Relaxed surfaces of ZrMgN2 (R-3m)

Miller indices refer to the conventional cell with roughly a = 3.2 Å, c = 15.0 Å. A slab's termination, or an adsorbate's site, needn't be the most stable one. Unless it was free, the lattice is the bulk crystal's, which may come from another functional.

A (10-14) slab (7 Mg, 14 N and 7 Zr atoms), relaxed in r2SCAN:
28
Lattice="3.2138 0 0 0 6.3296 0 0 0 28.5982" pbc="T T F"
N 0 3.203 7.53
Mg 1.607 1.614 7.597
Zr 1.607 4.653 7.598
N 0 6.248 7.599
Zr 0 0.047 9.746
N 1.607 4.793 9.712
N 1.607 1.548 9.84
Mg 0 3.187 9.806
N 0 0.093 12.006
Mg 1.607 4.803 12.042
Zr 1.607 1.623 12.05
N 0 3.171 12.076
Mg 0 0.099 14.299
N 1.607 1.73 14.263
Zr 0 3.264 14.299
N 1.607 4.797 14.335
N 0 3.356 16.522
Zr 1.607 4.905 16.548
N 0 0.105 16.592
Mg 1.607 1.724 16.556
Mg 0 3.34 18.792
N 1.607 4.979 18.758
Zr 0 0.15 18.852
N 1.607 1.734 18.886
N 0 0.279 20.999
Zr 1.607 1.874 21
Mg 1.607 4.913 21.002
N 0 3.324 21.068
